Relaxed structures: PtAl with Co on 1 of 12 Pt sites

The cell and atoms relaxed within their starting symmetry. The learned potential PET-MAD chose the sites of any additives.

The crystal (Al12CoPt11), relaxed in r2SCAN:
{"group": "P3", "cell": {"a": 6.879, "c": 8.428}, "sites": [["Al", "1a", 0, 0, 0.514], ["Al", "1b", "1/3", "2/3", 0.1753], ["Al", "1c", "2/3", "1/3", 0.847], ["Al", "3d", 0.1036, 0.3964, 0.7165], ["Al", "3d", 0.2715, 0.0436, 0.0508], ["Al", "3d", 0.4378, 0.0631, 0.3869], ["Co", "1a", 0, 0, 0.8125], ["Pt", "1b", "1/3", "2/3", 0.486], ["Pt", "1c", "2/3", "1/3", 0.155], ["Pt", "3d", 0.0392, 0.7701, 0.2829], ["Pt", "3d", 0.0682, 0.642, 0.9457], ["Pt", "3d", 0.3928, 0.2875, 0.6205]]}
